Relaxed crystal structures

LiZnGeVN4 (I-4), relaxed in r2SCAN+rVV10:
{"group": "I-4", "cell": {"a": 4.546, "c": 8.544}, "sites": [["Li", "2a", 0, 0, 0], ["Zn", "2c", 0, 0.5, 0.25], ["Ge", "2d", 0, 0.5, 0.75], ["V", "2b", 0, 0, 0.5], ["N", "8g", 0.2897, 0.2564, 0.1237]]}

LiTlZn2S4 (I-42m), relaxed in r2SCAN+rVV10:
{"group": "I-42m", "cell": {"a": 5.48, "c": 11.237}, "sites": [["Li", "2a", 0, 0, 0], ["Tl", "2b", 0, 0, 0.5], ["Zn", "4d", 0, 0.5, 0.25], ["S", "8i", 0.237, 0.237, 0.1341]]}

LiTlMgZnS4 (I-4), relaxed in r2SCAN+rVV10:
{"group": "I-4", "cell": {"a": 5.594, "c": 11.253}, "sites": [["Li", "2a", 0, 0, 0], ["Tl", "2b", 0, 0, 0.5], ["Mg", "2c", 0, 0.5, 0.25], ["Zn", "2d", 0, 0.5, 0.75], ["S", "8g", 0.2471, 0.2307, 0.131]]}

Li2TlZn4AlS8 (P-42m), relaxed in r2SCAN+rVV10:
{"group": "P-42m", "cell": {"a": 5.454, "c": 10.883}, "sites": [["Li", "1a", 0, 0, 0], ["Li", "1b", 0.5, 0.5, 0.5], ["Tl", "1d", 0.5, 0.5, 0], ["Al", "1c", 0, 0, 0.5], ["Zn", "4m", 0, 0.5, 0.2606], ["S", "4n", 0.2389, 0.2389, 0.1401], ["S", "4n", 0.7587, 0.7587, 0.618]]}

Li2TlZn4GaS8 (P-42m), relaxed in r2SCAN+rVV10:
{"group": "P-42m", "cell": {"a": 5.456, "c": 10.899}, "sites": [["Li", "1a", 0, 0, 0], ["Li", "1b", 0.5, 0.5, 0.5], ["Tl", "1d", 0.5, 0.5, 0], ["Ga", "1c", 0, 0, 0.5], ["Zn", "4m", 0, 0.5, 0.26], ["S", "4n", 0.2389, 0.2389, 0.1398], ["S", "4n", 0.7566, 0.7566, 0.6192]]}

LiTlMg2Zn4S8 (P-42m), relaxed in r2SCAN+rVV10:
{"group": "P-42m", "cell": {"a": 5.491, "c": 11.142}, "sites": [["Li", "1a", 0, 0, 0], ["Mg", "1b", 0.5, 0.5, 0.5], ["Tl", "1d", 0.5, 0.5, 0], ["Mg", "1c", 0, 0, 0.5], ["Zn", "4m", 0, 0.5, 0.2514], ["S", "4n", 0.237, 0.237, 0.1348], ["S", "4n", 0.75, 0.75, 0.6306]]}

LiTlMg2Zn4S8 (P-4), relaxed in r2SCAN+rVV10:
{"group": "P-4", "cell": {"a": 5.508, "c": 11.079}, "sites": [["Li", "1a", 0, 0, 0], ["Tl", "1c", 0.5, 0.5, 0], ["Zn", "1b", 0, 0, 0.5], ["Zn", "1d", 0.5, 0.5, 0.5], ["Mg", "2g", 0, 0.5, 0.2582], ["Zn", "2g", 0, 0.5, 0.7413], ["S", "4h", 0.2456, 0.2292, 0.1352], ["S", "4h", 0.2576, 0.7579, 0.3825]]}

LiTlMg2Zn4S8 (Pmn21), relaxed in r2SCAN+rVV10:
{"group": "Pmn2_1", "cell": {"a": 7.77, "b": 13.582, "c": 6.381}, "sites": [["Li", "2a", 0, 0.0839, 0], ["Tl", "2a", 0, 0.9153, 0.501], ["Zn", "4b", 0.2501, 0.3326, -0.0033], ["Zn", "4b", 0.2503, 0.17, 0.4986], ["Mg", "2a", 0, 0.5852, -0.0029], ["Mg", "2a", 0, 0.4153, 0.4965], ["S", "2a", 0, 0.0926, 0.3748], ["S", "2a", 0, 0.9138, 0.8999], ["S", "4b", 0.2499, 0.329, 0.3628], ["S", "4b", 0.2373, 0.1737, 0.8634], ["S", "2a", 0, 0.5868, 0.3808], ["S", "2a", 0, 0.4136, 0.8803]]}
